Relaxed structures from a DFT study of a Si dangling bond (backed by three O) near the interface of SiO2 on Si0.75Ge0.25(110) strained to Si

They can include metastable forms and reference structures, such as a clean host or a free molecule. Learned potentials proposed many of the starting structures, and made any amorphous part.

A reaction's end (FGe24H6O73Si128, net moment 1 μB), relaxed in r2SCAN:
232
Lattice="10.8886 0 0 0 11.5491 0 -0.1192 0.8476 31.2664" pbc="T T T"
Si 1.507 0.308 0.621
Si 7.948 2.147 0.627
Si 1.512 4.08 0.557
Si 7.972 6.068 0.635
Si 1.498 7.883 0.65
Si 2.878 6.009 0.701
Si 2.747 9.872 0.705
Si 6.652 0.197 0.83
Si 2.91 2.19 0.775
Si 6.697 4.119 0.835
Si 6.715 8.025 0.834
Si 8.099 9.915 0.804
Si 0.012 0.288 2.503
Si 9.504 2.187 2.454
Si 0.023 4.107 2.46
Si 9.505 6.016 2.463
Ge 0.028 7.941 2.558
Si 9.545 9.911 2.632
Si 4.046 6.032 2.727
Si 4.004 9.896 2.695
Si 5.37 0.233 2.768
Si 4.063 2.166 2.785
Ge 5.418 4.107 2.81
Ge 5.408 7.985 2.792
Si 1.246 0.26 4.539
Si 8.171 2.181 4.464
Si 1.295 4.147 4.489
Si 8.21 6.034 4.493
Si 6.794 0.278 4.612
Ge 2.624 2.186 4.64
Si 2.675 6.036 4.608
Si 1.307 7.934 4.602
Ge 2.653 9.892 4.632
Ge 8.193 9.892 4.61
Si 6.869 4.117 4.659
Si 6.833 7.935 4.672
Si 10.859 0.236 6.507
Ge 9.474 2.16 6.479
Ge -0.013 4.14 6.492
Si 4.086 6.033 6.508
Si 9.505 6.079 6.464
Si -0.018 7.971 6.545
Si 5.463 0.249 6.554
Ge 4.082 2.199 6.588
Si 5.477 4.135 6.552
Si 5.439 7.963 6.569
Si 4.087 9.89 6.56
Si 9.52 9.881 6.583
Ge 8.129 6.055 8.42
Ge 1.35 0.261 8.469
Si 6.795 0.259 8.484
Si 2.707 2.214 8.529
Si 8.13 2.183 8.464
Si 1.339 4.1 8.478
Si 6.779 4.095 8.49
Ge 2.722 6.043 8.475
Si 1.343 7.989 8.474
Si 6.753 7.999 8.523
Si 2.743 9.868 8.498
Si 8.15 9.891 8.497
Si 9.491 2.183 10.391
Si -0.01 4.082 10.406
Si 4.08 6.08 10.431
Ge 9.545 6.058 10.397
Si 0.02 8.014 10.428
Si 9.516 9.896 10.412
Si -0.031 11.816 10.435
Ge 5.409 11.811 10.44
Si 4.015 2.198 10.464
Ge 5.421 4.12 10.457
Si 5.433 7.982 10.478
Si 4.039 9.859 10.467
Si 8.136 2.19 12.321
Si 1.319 4.1 12.348
Si 2.68 2.186 12.392
Si 6.785 4.093 12.411
Ge 2.678 6.062 12.353
Ge 8.137 6.052 12.384
Si 1.309 8.017 12.405
Si 6.746 7.991 12.436
Si 2.709 9.898 12.415
Ge 8.164 9.897 12.384
Si 1.345 11.804 12.357
Si 6.778 11.833 12.396
Si 4.056 2.173 14.302
Ge 9.52 2.218 14.256
Si 5.426 4.074 14.329
Si 0.008 4.154 14.294
Ge 4.1 6.067 14.333
Si 9.529 6.065 14.31
Ge 0.016 11.782 14.347
Si 5.418 11.827 14.315
Si -0.027 7.981 14.353
Si 5.426 8.034 14.397
Si 4.031 9.921 14.387
Si 9.486 9.866 14.372
Si 1.456 4.104 16.15
Ge 8.075 6.06 16.201
Si 6.753 11.83 16.246
Si 2.776 2.172 16.259
Ge 8.197 2.196 16.274
Si 6.737 4.095 16.268
Si 2.73 6.039 16.268
Si 8.077 9.911 16.256
Si 1.352 11.853 16.335
Ge 1.308 7.976 16.362
Si 6.688 8.023 16.396
Si 2.711 9.928 16.376
Si 0.18 4.2 18.06
Si 9.514 5.95 18.056
Si 4.11 2.186 18.212
Si 9.66 2.333 18.184
Si 5.44 4.115 18.238
Si 4.032 5.997 18.211
Si 9.413 9.974 18.16
Si 5.452 11.805 18.202
Si 10.668 7.981 18.25
Si -0.038 11.819 18.26
Si 5.283 7.955 18.38
Si 4 9.984 18.381
H 3.187 2.17 19.388
O 8.636 2.769 19.405
O 8.601 5.519 19.369
O 1.032 4.346 19.481
O 8.526 10.106 19.549
O 6.446 11.755 19.516
O 6.385 4.114 19.599
O 3.096 5.993 19.567
O 0.847 11.59 19.631
O 6.078 7.696 19.824
O 3.126 10.292 19.758
Si 7.963 4.144 19.946
Si 1.896 5.345 20.424
Si 7.437 10.885 20.447
Si 0.276 7.937 20.534
Si 1.772 10.661 20.585
O 0.999 6.554 21.013
O 1.085 9.262 21.009
H 9.842 7.979 21.185
Si 6.09 8.242 21.343
O 6.656 9.757 21.302
O 8.249 4.154 21.512
O 8.116 11.933 21.474
O 2.481 4.501 21.661
O 1.967 11.486 21.95
O 4.609 8.309 22.012
O 6.946 7.265 22.334
O 3.13 2.106 22.622
O 4.943 4.024 22.568
Si 3.349 3.703 22.73
Si 7.727 0.871 22.965
O 6.605 2.035 22.957
Si 8.71 4.649 22.959
O 9.152 6.212 23.018
Si 2.071 1.001 23.158
O 9.97 3.8 23.473
Si 8.072 7.32 23.518
O 0.705 1.768 23.574
Si 6.084 3.43 23.559
Si 4.435 8.409 23.622
O 9.037 1.358 23.74
O 8.401 8.902 23.71
O 7.077 11.199 23.747
O 7.351 4.393 23.841
O 3.176 9.322 24.011
Si 10.222 2.354 24.161
O 4.133 6.915 24.202
O 2.928 4.098 24.256
O 5.801 9.004 24.273
Si 7.218 9.778 24.445
O 2.578 11.806 24.497
O 0.769 10.048 24.944
O 5.307 3.195 25.003
H 0.365 9.18 24.981
Si 2.366 10.292 25.028
O 7.812 6.862 25.072
H 5.257 1.522 25.38
Si 3.88 3.824 25.541
F 5.118 12.145 25.489
Si 3.63 6.717 25.732
O 10.152 2.561 25.775
O 2.017 6.912 25.837
O 7.571 10.003 26.004
O 10.302 7.166 26.118
O 9.08 4.896 26.339
O 4.076 5.251 26.272
Si 8.818 6.493 26.292
O 3.249 2.721 26.513
O 2.916 10.071 26.543
O 4.363 7.857 26.589
Si 9.476 3.449 26.949
Si 0.822 7.028 26.919
Si 6.768 10.917 27.114
Si 4.072 9.265 27.338
O 5.362 10.19 27.382
O 8.138 2.799 27.607
O 8.156 7.057 27.649
O 1.381 1.319 27.785
O 1.063 8.316 27.85
Si 2.653 2.294 27.944
O 0.869 5.771 27.906
O 10.481 3.588 28.215
O 7.513 10.798 28.561
O 9.889 12.008 28.57
O 2.181 3.642 28.717
O 9.748 9.403 28.724
O 3.756 1.501 28.825
Si 0.793 4.467 28.834
O 7.41 4.954 28.915
O 3.792 8.809 28.877
Si 7.47 3.354 28.98
Si 7.437 6.554 28.998
Si 0.428 9.175 29.046
Si 0.567 12.12 28.961
O 5.942 2.855 29.068
O 5.923 7.13 29.086
O 1.164 10.618 29.123
Si 8.992 10.775 29.139
Si 4.815 2.069 29.906
Si 4.759 7.954 29.864
O 8.323 2.904 30.297
O 8.327 6.982 30.297
O 0.694 1.332 30.388
O 0.553 4.859 30.384
O 0.564 8.483 30.497
O 3.813 6.924 30.687
O 5.534 0.905 30.766
H 3.577 10.746 30.836
O 8.968 10.864 30.752
O 4.006 3.045 30.911
O 5.503 8.983 30.865
H 5.606 5.009 30.983

A reaction's end (FGe24H6O73Si128, net moment 1 μB), relaxed in r2SCAN:
232
Lattice="10.8886 0 0 0 11.5491 0 -0.1192 0.8476 31.2664" pbc="T T T"
Si 1.509 4.1 0.548
Si 1.501 0.332 0.631
Si 7.935 2.168 0.637
Si 7.965 6.089 0.628
Si 1.462 7.906 0.646
Si 2.859 6.041 0.682
Si 2.728 9.887 0.705
Si 2.906 2.211 0.779
Si 6.685 4.142 0.834
Si 6.703 8.041 0.838
Si 8.065 9.941 0.809
Si 6.63 0.224 0.854
Si 0.004 0.308 2.508
Si 9.495 2.207 2.458
Si 0.017 4.125 2.454
Si 9.494 6.031 2.461
Ge 0.016 7.955 2.567
Si 9.539 9.928 2.617
Si 4.025 6.054 2.715
Si 3.988 9.911 2.695
Si 5.346 0.255 2.783
Si 4.049 2.191 2.793
Ge 5.405 4.132 2.809
Ge 5.392 8 2.792
Si 1.237 0.275 4.543
Si 8.159 2.198 4.466
Si 1.282 4.164 4.489
Si 8.201 6.048 4.492
Si 6.784 0.293 4.616
Ge 2.611 2.204 4.646
Si 2.665 6.051 4.605
Si 1.297 7.948 4.609
Ge 2.642 9.906 4.635
Ge 8.184 9.907 4.599
Si 6.856 4.135 4.658
Si 6.823 7.95 4.668
Si 10.849 0.248 6.509
Ge 9.464 2.173 6.48
Ge -0.022 4.153 6.494
Si 4.079 6.045 6.505
Si 9.495 6.091 6.465
Si 10.861 7.983 6.549
Si 5.456 0.26 6.558
Ge 4.074 2.211 6.591
Si 5.468 4.147 6.554
Si 5.433 7.974 6.567
Si 4.08 9.901 6.561
Si 9.51 9.893 6.578
Ge 8.122 6.064 8.423
Ge 1.343 0.269 8.471
Si 6.788 0.267 8.489
Si 2.7 2.222 8.532
Si 8.123 2.191 8.467
Si 1.333 4.109 8.479
Si 6.772 4.104 8.492
Ge 2.716 6.052 8.474
Si 1.336 7.997 8.476
Si 6.747 8.007 8.522
Si 2.736 9.876 8.5
Si 8.144 9.9 8.496
Si 9.487 2.188 10.393
Si -0.013 4.087 10.409
Si 4.075 6.085 10.43
Ge 9.541 6.062 10.399
Si 0.016 8.019 10.432
Si 9.512 9.9 10.413
Si -0.036 11.82 10.437
Ge 5.404 11.816 10.445
Si 4.011 2.202 10.466
Ge 5.416 4.125 10.459
Si 5.428 7.987 10.477
Si 4.034 9.863 10.469
Si 8.133 2.191 12.322
Si 2.679 2.187 12.396
Si 1.318 4.101 12.352
Si 6.782 4.094 12.414
Ge 2.676 6.064 12.354
Ge 8.135 6.052 12.386
Si 1.307 8.019 12.408
Si 6.744 7.992 12.433
Si 2.707 9.899 12.418
Ge 8.162 9.898 12.387
Si 1.343 11.805 12.359
Si 6.775 11.834 12.401
Si 4.056 2.17 14.307
Ge 9.52 2.216 14.254
Si 5.426 4.071 14.334
Si 0.009 4.15 14.298
Ge 4.1 6.065 14.333
Si 9.529 6.062 14.311
Ge 0.016 11.78 14.349
Si 5.419 11.824 14.324
Si -0.028 7.979 14.357
Si 5.426 8.031 14.393
Si 4.032 9.918 14.389
Si 9.486 9.864 14.376
Si 1.456 4.097 16.157
Ge 8.08 6.051 16.203
Si 2.778 2.165 16.265
Ge 8.202 2.191 16.274
Si 6.74 4.089 16.272
Si 2.729 6.032 16.267
Si 8.081 9.907 16.264
Si 1.353 11.845 16.339
Si 6.756 11.825 16.256
Ge 1.306 7.97 16.367
Si 6.694 8.017 16.386
Si 2.712 9.919 16.379
Si 0.19 4.192 18.076
Si 9.518 5.937 18.062
Si 4.112 2.176 18.219
Si 9.667 2.322 18.184
Si 5.441 4.106 18.244
Si 4.035 5.989 18.207
Si 9.412 9.966 18.175
Si 5.453 11.794 18.214
Si 10.667 7.971 18.258
Si -0.033 11.808 18.267
Si 5.295 7.941 18.363
Si 4.006 9.969 18.382
H 3.187 2.163 19.393
O 8.624 2.748 19.391
O 8.6 5.502 19.367
O 1.048 4.336 19.495
O 6.438 11.733 19.536
O 6.384 4.105 19.606
O 3.098 5.997 19.562
O 8.528 10.102 19.566
O 0.859 11.579 19.634
O 6.119 7.671 19.788
O 3.131 10.265 19.762
Si 7.964 4.124 19.945
Si 1.915 5.339 20.435
Si 0.281 7.923 20.54
Si 7.428 10.863 20.468
Si 1.779 10.645 20.588
O 1.011 6.545 21.021
O 1.083 9.252 21.015
H 9.846 7.96 21.19
Si 6.123 8.185 21.317
O 6.648 9.716 21.306
O 8.276 4.122 21.504
O 8.09 11.899 21.515
O 2.522 4.512 21.67
O 4.639 8.196 21.986
O 1.983 11.465 21.955
O 7.007 7.212 22.287
O 3.122 2.104 22.596
O 4.975 3.989 22.582
Si 3.379 3.695 22.74
Si 7.714 0.839 23.012
O 6.615 2.014 23.018
Si 8.747 4.598 22.954
O 9.205 6.16 23.019
Si 2.107 0.982 23.162
O 9.999 3.724 23.45
Si 8.117 7.272 23.484
O 0.731 1.689 23.642
Si 6.102 3.419 23.615
Si 4.458 8.323 23.592
O 8.437 8.865 23.661
O 9.052 1.287 23.768
O 7.396 4.372 23.84
O 7.043 11.157 23.78
O 3.228 9.279 23.964
Si 10.233 2.295 24.18
O 4.125 6.855 24.212
O 5.834 8.911 24.228
O 2.947 4.066 24.267
Si 7.237 9.704 24.399
O 2.699 11.772 24.47
H 0.4 9.174 24.793
O 0.808 10.042 24.79
O 7.83 6.852 25.045
Si 2.402 10.255 24.957
O 5.353 3.293 25.053
Si 3.902 3.807 25.561
Si 3.613 6.699 25.746
O 10.146 2.55 25.786
O 2.011 6.98 25.846
O 7.567 9.898 25.974
H 9.908 11.272 26.035
O 10.295 7.173 26.116
O 9.089 4.895 26.336
O 3.995 5.238 26.323
Si 8.818 6.487 26.281
F 6.617 0.742 26.418
O 3.261 2.688 26.514
O 2.868 10.011 26.497
O 4.384 7.844 26.577
Si 0.81 7.053 26.925
Si 9.48 3.45 26.955
Si 6.759 10.841 27.008
O 5.301 10.259 27.239
Si 4.058 9.258 27.291
O 8.149 2.817 27.631
O 8.143 7.055 27.633
O 1.381 1.327 27.798
Si 2.661 2.296 27.947
O 0.889 5.781 27.891
O 1.007 8.33 27.883
O 10.498 3.599 28.21
O 7.492 10.927 28.43
O 9.871 12.073 28.582
O 2.195 3.65 28.715
O 9.684 9.462 28.704
O 3.75 1.5 28.845
Si 0.809 4.479 28.822
O 3.826 8.86 28.848
O 7.395 4.967 28.93
Si 7.466 3.367 28.991
Si 7.432 6.565 28.992
Si 0.551 12.151 28.974
O 5.941 2.86 29.083
O 5.922 7.156 29.076
Si 0.358 9.206 29.056
O 1.116 10.638 29.132
Si 8.94 10.847 29.097
Si 4.811 2.078 29.917
Si 4.761 7.985 29.851
O 8.318 2.922 30.312
O 8.319 7.005 30.289
O 0.681 1.357 30.402
O 0.56 4.878 30.371
O 0.476 8.53 30.518
O 3.792 6.971 30.665
O 8.848 10.916 30.701
O 5.526 0.914 30.783
H 3.556 10.757 30.834
O 4.006 3.06 30.921
O 5.507 9.01 30.853
H 5.591 5.033 30.985

A reaction's end (FGe24H6O73Si128, net moment 1 μB), relaxed in r2SCAN:
232
Lattice="10.8886 0 0 0 11.5491 0 -0.1192 0.8476 31.2664" pbc="T T T"
Si 1.524 0.319 0.636
Si 1.505 4.065 0.569
Si 7.967 6.097 0.642
Si 1.474 7.887 0.607
Si 7.949 2.162 0.692
Si 2.85 6.006 0.708
Si 2.74 9.869 0.702
Si 2.921 2.198 0.807
Si 6.697 8.044 0.828
Si 8.079 9.941 0.786
Si 6.64 0.219 0.874
Si 6.7 4.14 0.853
Si 0.01 0.29 2.506
Si 9.505 2.192 2.495
Si 0.014 4.113 2.468
Si 9.499 6.025 2.468
Ge 0.029 7.945 2.543
Si 9.541 9.912 2.608
Si 4.022 6.049 2.735
Si 3.987 9.9 2.7
Si 5.353 0.239 2.798
Si 4.069 2.182 2.811
Ge 5.41 4.132 2.821
Ge 5.396 7.996 2.792
Si 1.241 0.264 4.544
Si 8.16 2.187 4.487
Si 1.288 4.156 4.496
Si 8.206 6.043 4.498
Si 6.791 0.278 4.627
Si 2.666 6.045 4.621
Si 1.297 7.941 4.599
Ge 2.644 9.896 4.64
Ge 8.192 9.895 4.597
Ge 2.615 2.195 4.651
Si 6.862 4.129 4.668
Si 6.826 7.942 4.67
Si 10.852 0.24 6.511
Ge 9.468 2.165 6.493
Ge -0.02 4.146 6.498
Si 4.082 6.039 6.515
Si 9.499 6.084 6.468
Si -0.024 7.976 6.544
Si 5.457 0.25 6.564
Ge 4.077 2.202 6.595
Si 5.47 4.14 6.56
Si 5.435 7.967 6.571
Si 4.081 9.892 6.566
Si 9.514 9.884 6.578
Ge 8.123 6.057 8.423
Ge 1.345 0.262 8.473
Si 6.79 0.26 8.492
Si 2.702 2.216 8.535
Si 8.124 2.185 8.475
Si 1.335 4.103 8.481
Si 6.774 4.098 8.498
Ge 2.717 6.046 8.48
Si 1.338 7.991 8.473
Si 6.749 8.001 8.525
Si 2.737 9.869 8.503
Si 8.146 9.893 8.494
Si 9.488 2.183 10.397
Si -0.013 4.082 10.408
Si 4.076 6.08 10.434
Ge 9.541 6.057 10.396
Si 0.016 8.014 10.427
Si 9.513 9.895 10.409
Si -0.035 11.815 10.439
Ge 5.404 11.81 10.445
Si 4.011 2.197 10.469
Ge 5.416 4.12 10.463
Si 5.429 7.983 10.48
Si 4.034 9.858 10.471
Si 8.132 2.187 12.324
Si 1.317 4.098 12.349
Si 2.677 2.184 12.397
Si 6.781 4.089 12.417
Ge 8.133 6.049 12.381
Ge 2.676 6.06 12.355
Si 1.307 8.015 12.403
Si 6.743 7.989 12.437
Si 2.705 9.896 12.419
Ge 8.162 9.895 12.38
Si 1.342 11.802 12.362
Si 6.775 11.829 12.398
Si 4.054 2.167 14.306
Ge 9.517 2.212 14.256
Si 0.005 4.148 14.292
Si 5.424 4.068 14.337
Ge 4.101 6.062 14.331
Si 9.527 6.061 14.302
Si -0.029 7.976 14.35
Si 5.415 11.821 14.317
Si 5.424 8.031 14.398
Si 4.028 9.917 14.39
Si 9.486 9.862 14.366
Ge 0.015 11.778 14.353
Si 1.456 4.095 16.146
Ge 8.071 6.055 16.187
Si 8.078 9.905 16.248
Si 6.749 11.821 16.247
Si 2.776 2.164 16.266
Ge 8.193 2.188 16.271
Si 6.736 4.09 16.277
Si 2.729 6.029 16.262
Si 1.348 11.845 16.347
Ge 1.311 7.967 16.355
Si 6.687 8.019 16.396
Si 2.708 9.92 16.38
Si 9.515 5.945 18.034
Si 0.176 4.19 18.052
Si 4.112 2.18 18.219
Si 9.657 2.322 18.178
Si 4.027 5.989 18.207
Si 10.672 7.971 18.239
Si 9.412 9.959 18.153
Si 5.444 11.792 18.202
Si 5.443 4.111 18.256
Si -0.042 11.809 18.276
Si 5.281 7.944 18.38
Si 3.991 9.973 18.39
O 8.585 5.522 19.334
H 3.186 2.161 19.392
O 8.62 2.764 19.384
O 1.027 4.338 19.474
O 8.5 10.054 19.527
O 6.439 11.73 19.513
O 6.385 4.116 19.621
O 3.08 6 19.555
O 0.841 11.586 19.651
O 6.069 7.662 19.823
O 3.117 10.281 19.769
Si 7.971 4.146 19.935
Si 1.888 5.341 20.414
Si 7.429 10.848 20.434
Si 0.264 7.925 20.525
Si 1.764 10.647 20.6
O 0.984 6.542 21.009
O 1.07 9.248 21.011
H 9.825 7.965 21.166
Si 6.087 8.209 21.342
O 6.642 9.726 21.294
O 8.131 11.881 21.449
O 8.334 4.17 21.483
O 2.484 4.502 21.647
O 4.607 8.272 22.016
O 1.957 11.451 21.982
O 6.953 7.24 22.334
O 3.141 2.088 22.545
O 4.955 4.01 22.517
Si 3.366 3.682 22.688
Si 7.752 0.863 22.933
O 6.665 2.059 22.854
Si 8.757 4.643 22.948
O 9.182 6.212 23.035
Si 2.122 0.99 23.164
Si 6.117 3.429 23.493
O 9.995 3.769 23.478
Si 8.077 7.304 23.52
O 9.128 1.29 23.631
Si 4.428 8.376 23.624
O 0.778 1.746 23.661
O 8.387 8.896 23.701
O 7.034 11.207 23.704
O 7.37 4.407 23.785
O 3.162 9.28 24.02
Si 10.244 2.314 24.16
O 2.951 4.037 24.225
O 4.122 6.882 24.202
O 5.784 9.001 24.276
Si 7.203 9.788 24.41
O 2.758 11.811 24.473
O 5.361 3.228 24.954
H 0.396 9.327 24.97
O 0.839 10.176 25.004
Si 2.449 10.32 25.038
O 7.798 6.852 25.071
Si 3.914 3.776 25.502
F 7.31 1.707 25.56
H 6.497 2.165 25.698
Si 3.596 6.666 25.722
O 10.12 2.522 25.77
O 1.988 6.892 25.831
O 7.561 10.044 25.966
O 10.279 7.128 26.118
O 9.04 4.865 26.34
O 4.038 5.201 26.255
Si 8.794 6.464 26.294
O 3.334 2.656 26.486
O 3.037 10.098 26.543
O 4.33 7.786 26.6
Si 0.799 7.044 26.919
Si 9.482 3.428 26.953
Si 6.681 10.891 27.064
Si 4.078 9.178 27.374
O 5.453 9.964 27.523
O 8.137 7.047 27.648
O 8.194 2.805 27.714
O 1.442 1.337 27.782
O 1.003 8.383 27.79
Si 2.712 2.313 27.928
O 0.882 5.844 27.973
O 10.554 3.604 28.158
O 7.542 11.074 28.424
O 9.939 12.107 28.57
O 2.244 3.689 28.65
O 9.704 9.508 28.686
O 3.803 1.53 28.834
Si 0.839 4.482 28.817
O 3.726 8.723 28.897
O 7.463 4.968 28.991
Si 7.442 6.566 29.019
Si 0.381 9.226 29.01
Si 0.613 12.162 28.961
O 5.984 2.883 29.135
Si 7.519 3.371 29.064
O 5.912 7.103 29.102
O 1.163 10.643 29.112
Si 8.979 10.905 29.084
Si 4.834 2.098 29.94
Si 4.742 7.916 29.883
O 8.325 7.042 30.306
O 0.753 1.368 30.388
O 8.366 2.915 30.379
O 0.583 4.808 30.38
O 0.518 8.515 30.458
O 3.827 6.881 30.728
O 8.885 10.947 30.696
O 5.527 0.925 30.807
H 3.576 10.758 30.838
O 3.999 3.071 30.927
O 5.485 8.977 30.854
H 5.613 5.002 31

A reaction's end (FGe24H6O73Si128, net moment 1 μB), relaxed in r2SCAN:
232
Lattice="10.8886 0 0 0 11.5491 0 -0.1192 0.8476 31.2664" pbc="T T T"
Si 1.516 4.102 0.545
Si 1.496 0.328 0.623
Si 7.939 2.168 0.638
Si 7.969 6.087 0.633
Si 2.869 6.041 0.687
Si 1.472 7.904 0.66
Si 2.731 9.888 0.708
Si 2.904 2.206 0.773
Si 6.687 4.141 0.837
Si 6.713 8.043 0.844
Si 8.079 9.94 0.81
Si 6.639 0.22 0.851
Si 0.007 0.307 2.508
Si 9.499 2.207 2.459
Si 0.023 4.124 2.454
Si 9.499 6.029 2.465
Ge 0.02 7.955 2.574
Si 9.544 9.928 2.624
Si 4.033 6.052 2.719
Si 3.992 9.911 2.696
Si 5.352 0.253 2.78
Si 4.049 2.186 2.788
Ge 5.407 4.127 2.811
Ge 5.397 8.001 2.796
Si 1.241 0.274 4.543
Si 8.163 2.197 4.467
Si 1.287 4.162 4.489
Si 8.203 6.047 4.494
Si 6.787 0.293 4.616
Ge 2.616 2.203 4.645
Si 2.67 6.05 4.607
Si 1.302 7.947 4.613
Ge 2.646 9.905 4.637
Ge 8.187 9.907 4.604
Si 6.859 4.132 4.66
Si 6.827 7.949 4.672
Si 10.852 0.248 6.51
Ge 9.467 2.172 6.481
Ge -0.019 4.152 6.493
Si 4.082 6.045 6.507
Si 9.498 6.09 6.466
Si 5.458 0.26 6.559
Ge 4.077 2.21 6.592
Si 5.471 4.146 6.556
Si -0.025 7.982 6.552
Si 5.435 7.973 6.57
Si 4.082 9.901 6.563
Si 9.513 9.892 6.581
Ge 8.124 6.063 8.424
Ge 1.345 0.269 8.472
Si 6.79 0.267 8.489
Si 2.702 2.222 8.532
Si 8.125 2.191 8.467
Si 1.335 4.108 8.479
Si 6.774 4.104 8.494
Ge 2.717 6.051 8.475
Si 1.338 7.997 8.479
Si 6.749 8.007 8.525
Si 2.738 9.876 8.501
Si 8.145 9.9 8.498
Si 9.488 2.188 10.393
Si -0.012 4.087 10.409
Si 4.076 6.086 10.433
Ge 9.542 6.063 10.4
Si 0.017 8.019 10.433
Si 9.513 9.9 10.415
Si -0.035 11.82 10.438
Ge 5.405 11.816 10.445
Si 4.011 2.203 10.467
Ge 5.416 4.125 10.46
Si 5.429 7.987 10.479
Si 4.035 9.864 10.47
Si 8.133 2.192 12.322
Si 2.678 2.188 12.397
Si 1.318 4.102 12.352
Si 6.782 4.095 12.415
Ge 2.676 6.064 12.356
Ge 8.135 6.053 12.386
Si 1.307 8.02 12.409
Si 6.744 7.992 12.436
Si 2.707 9.9 12.419
Ge 8.162 9.899 12.388
Si 1.343 11.806 12.36
Si 6.776 11.834 12.401
Si 4.056 2.171 14.306
Ge 9.52 2.217 14.253
Si 5.425 4.072 14.335
Si 0.007 4.152 14.297
Ge 4.098 6.066 14.337
Si 9.528 6.063 14.311
Ge 0.015 11.781 14.35
Si 5.418 11.825 14.323
Si -0.029 7.98 14.358
Si 5.425 8.033 14.396
Si 4.03 9.919 14.39
Si 9.485 9.865 14.378
Si 1.455 4.099 16.156
Ge 8.077 6.054 16.203
Si 2.776 2.167 16.265
Ge 8.2 2.191 16.271
Si 6.739 4.09 16.272
Si 2.728 6.034 16.272
Si 8.077 9.906 16.265
Si 1.352 11.848 16.338
Si 6.754 11.826 16.255
Ge 1.305 7.972 16.367
Si 6.689 8.017 16.392
Si 2.71 9.922 16.379
Si 0.185 4.192 18.071
Si 9.515 5.939 18.06
Si 4.11 2.179 18.218
Si 9.664 2.322 18.18
Si 5.441 4.107 18.243
Si 4.031 5.987 18.215
Si 9.41 9.968 18.175
Si 5.452 11.798 18.212
Si 10.665 7.972 18.257
Si -0.036 11.809 18.264
Si 5.285 7.945 18.372
Si 4.002 9.975 18.383
H 3.186 2.165 19.393
O 8.621 2.749 19.387
O 8.596 5.504 19.365
O 1.04 4.334 19.49
O 6.439 11.74 19.532
O 6.381 4.106 19.607
O 3.102 5.981 19.574
O 8.529 10.108 19.568
O 0.852 11.578 19.633
O 6.098 7.683 19.804
O 3.129 10.276 19.763
Si 7.962 4.125 19.942
Si 1.907 5.329 20.438
Si 0.281 7.92 20.538
Si 7.43 10.873 20.467
Si 1.774 10.646 20.587
O 1.008 6.54 21.02
O 1.087 9.247 21.012
H 9.846 7.961 21.187
Si 6.106 8.207 21.33
O 6.651 9.731 21.31
O 8.279 4.123 21.501
O 8.093 11.916 21.507
O 2.496 4.488 21.673
O 4.623 8.243 21.999
O 1.968 11.467 21.955
O 6.975 7.227 22.306
O 3.123 2.089 22.624
O 4.955 3.99 22.576
Si 3.363 3.685 22.747
Si 8.73 4.618 22.95
Si 7.715 0.857 23.003
O 6.613 2.029 23.009
O 9.186 6.18 23.006
Si 2.072 0.984 23.163
O 9.979 3.758 23.471
Si 8.099 7.284 23.491
O 0.705 1.729 23.601
Si 6.089 3.43 23.607
Si 4.445 8.357 23.607
O 8.423 8.874 23.666
O 9.042 1.309 23.772
O 7.373 4.396 23.827
O 7.056 11.171 23.772
O 3.201 9.295 23.985
Si 10.22 2.321 24.179
O 4.128 6.88 24.215
O 5.82 8.947 24.247
O 2.937 4.072 24.271
Si 7.234 9.724 24.406
O 2.584 11.769 24.497
H 0.371 9.115 24.849
H 4.896 12.004 24.811
O 0.758 9.992 24.864
O 5.347 3.303 25.05
Si 2.35 10.243 24.988
O 7.832 6.857 25.053
Si 3.897 3.814 25.562
Si 3.615 6.711 25.747
O 10.149 2.55 25.789
O 2.012 6.986 25.84
O 7.587 9.926 25.975
O 10.3 7.178 26.124
O 9.096 4.899 26.341
O 3.996 5.248 26.32
Si 8.822 6.491 26.286
F 6.684 0.766 26.499
O 3.26 2.694 26.518
O 2.858 10.021 26.518
O 4.379 7.854 26.587
Si 0.817 7.046 26.927
Si 9.485 3.453 26.959
Si 6.773 10.838 27.031
O 5.303 10.274 27.223
Si 4.06 9.272 27.296
O 8.153 2.825 27.634
O 8.147 7.057 27.638
O 1.386 1.316 27.798
Si 2.664 2.287 27.949
O 0.903 5.759 27.872
O 1.026 8.307 27.902
O 10.501 3.592 28.215
O 7.491 10.865 28.464
O 9.874 12.035 28.554
O 2.197 3.635 28.727
O 9.697 9.431 28.717
O 3.758 1.491 28.842
Si 0.816 4.472 28.823
O 7.391 4.971 28.935
O 3.841 8.88 28.856
Si 7.468 3.371 28.993
Si 7.435 6.569 28.997
Si 0.549 12.134 28.966
O 5.945 2.859 29.084
O 5.927 7.165 29.081
Si 0.373 9.189 29.068
O 1.123 10.625 29.136
Si 8.952 10.816 29.106
Si 4.817 2.072 29.916
Si 4.768 7.995 29.856
O 8.322 2.926 30.313
O 8.324 7.004 30.295
O 0.665 1.342 30.396
O 0.568 4.888 30.367
O 0.488 8.52 30.532
O 3.795 6.98 30.665
O 8.878 10.911 30.711
O 5.534 0.909 30.78
H 3.56 10.756 30.838
O 4.009 3.051 30.921
O 5.514 9.014 30.864
H 5.591 5.033 30.989
